Relaxed structures from a DFT study of a vacancy of O in TiO2 (P42/mnm)

They can include metastable forms, forms that only their symmetry keeps from distorting, and reference structures, such as a clean host or a free molecule. Many lattices were held, and may come from another functional. Learned potentials proposed many of the starting structures, and made any amorphous part.

A supercell with the defect (95 O and 48 Ti atoms, charge +1, net moment 1 μB), relaxed in HSE06:
143
Lattice="0 9.1924 8.8595 9.1924 0 -8.8595 0 9.1924 -8.8595" pbc="T T T"
O 7.803 7.784 -14.762
Ti 9.172 9.121 -14.749
O 8.314 5.497 -13.29
O 5.496 8.301 -13.277
O 8.304 10.073 -13.287
Ti 4.62 9.173 -11.857
Ti 9.159 4.506 -11.782
O 7.797 7.784 -11.802
O 5.989 10.582 -11.815
O 7.777 12.371 -11.811
Ti 9.176 13.739 -11.833
Ti 6.827 11.415 -10.378
O 8.287 5.472 -10.321
Ti 6.921 6.967 -10.329
O 5.48 8.288 -10.316
O 3.695 10.073 -10.311
O 8.29 10.09 -10.342
O 5.496 12.886 -10.341
O 8.282 14.67 -10.343
O 7.773 3.172 -8.85
Ti 4.656 4.596 -8.86
Ti 9.174 4.606 -8.882
O 5.996 6 -8.852
O 1.406 10.589 -8.852
O 7.788 12.381 -8.88
Ti 9.103 13.754 -8.905
O 6.004 15.195 -8.851
O 3.163 7.755 -8.846
O 7.778 7.794 -8.845
Ti 4.488 9.097 -8.841
O 6.005 10.599 -8.837
O 3.201 12.371 -8.844
Ti 2.135 6.724 -7.586
Ti 6.918 11.524 -7.474
O 8.305 0.881 -7.382
Ti 6.935 2.311 -7.385
O 5.478 3.707 -7.382
O 3.691 5.537 -7.371
O 8.276 5.476 -7.362
Ti 6.874 6.859 -7.369
O 0.942 8.284 -7.378
O 8.298 10.108 -7.375
Ti 2.241 11.477 -7.375
O 5.513 12.893 -7.377
O 8.324 14.695 -7.389
Ti 6.852 16.076 -7.379
O 5.435 8.267 -7.334
O 3.674 10.024 -7.334
O 6.005 1.406 -5.895
O 3.191 3.205 -5.899
O 7.785 3.187 -5.9
Ti 4.533 4.597 -5.904
O 6.003 5.991 -5.899
O 1.527 6.123 -5.913
O 7.778 7.799 -5.905
Ti 9.145 9.203 -5.905
Ti 4.814 9.405 -5.914
O 1.398 10.596 -5.9
O 6.06 10.653 -5.909
O 3.205 12.372 -5.905
O 7.821 12.416 -5.907
Ti 4.571 13.743 -5.905
Ti 9.127 13.727 -5.918
O 6.011 15.194 -5.905
Ti 6.901 2.33 -4.465
O 5.449 8.281 -4.483
O 3.685 10.044 -4.485
O 3.709 0.898 -4.416
O 0.905 3.716 -4.427
O 5.484 3.704 -4.426
O 3.692 5.527 -4.436
O 8.29 5.484 -4.428
Ti 6.903 6.865 -4.433
O 0.932 8.286 -4.437
O 8.301 10.105 -4.432
Ti 2.285 11.455 -4.434
O 0.889 12.883 -4.428
O 5.511 12.893 -4.433
O 3.706 14.675 -4.431
Ti 6.911 16.033 -4.419
Ti 6.914 11.534 -4.343
Ti 2.134 6.732 -4.235
O 5.994 6.004 -2.958
O 3.189 7.783 -3.03
O 7.777 7.797 -2.96
Ti 4.522 9.09 -2.981
O 1.409 10.589 -2.958
O 6.007 10.601 -2.974
O 3.203 12.372 -2.96
Ti 4.595 13.829 -2.953
O 1.398 15.184 -2.961
O 6.007 15.188 -2.954
O 3.2 16.986 -2.975
O 3.193 3.196 -2.944
Ti 4.651 4.622 -2.94
O 1.332 5.932 -2.897
Ti 0.01 9.244 -2.941
O 7.784 12.378 -2.931
Ti 2.306 16.085 -1.642
Ti 2.388 2.308 -1.472
O 0.88 3.688 -1.461
O 3.716 5.484 -1.461
Ti 6.928 6.966 -1.473
O 0.891 8.312 -1.459
O 5.478 8.292 -1.491
O 3.697 10.074 -1.489
O 8.297 10.084 -1.468
Ti 2.35 11.542 -1.474
O 0.881 12.879 -1.485
O 5.49 12.89 -1.467
O 3.705 14.689 -1.491
O 0.902 17.491 -1.487
Ti 2.308 6.904 -1.406
Ti 6.835 11.413 -1.438
O 1.359 15.141 -0.091
Ti 0.021 0.024 0.003
Ti 4.6 4.62 0.004
O 7.796 7.79 -0.006
Ti 0.039 9.19 0.009
Ti 4.56 9.207 -0.004
O 1.405 10.603 0.009
O 5.997 10.588 0.013
O 3.191 12.394 -0.006
O 1.364 5.958 0.088
O 3.235 7.829 0.086
Ti 2.296 6.893 1.412
O 0.882 3.677 1.5
O 3.709 5.48 1.482
O 0.887 8.305 1.481
O 5.508 8.31 1.489
O 3.718 10.104 1.487
Ti 2.251 11.501 1.476
O 0.912 12.918 1.476
Ti 0.026 4.614 2.937
Ti 4.62 9.22 2.93
O 1.394 5.989 2.967
O 3.199 7.796 2.971
O 1.407 10.606 2.956
Ti 2.295 6.915 4.323
O 0.89 8.301 4.429
Ti 2.296 11.484 4.435
Ti 0.043 9.212 5.905
O 1.405 10.599 5.906
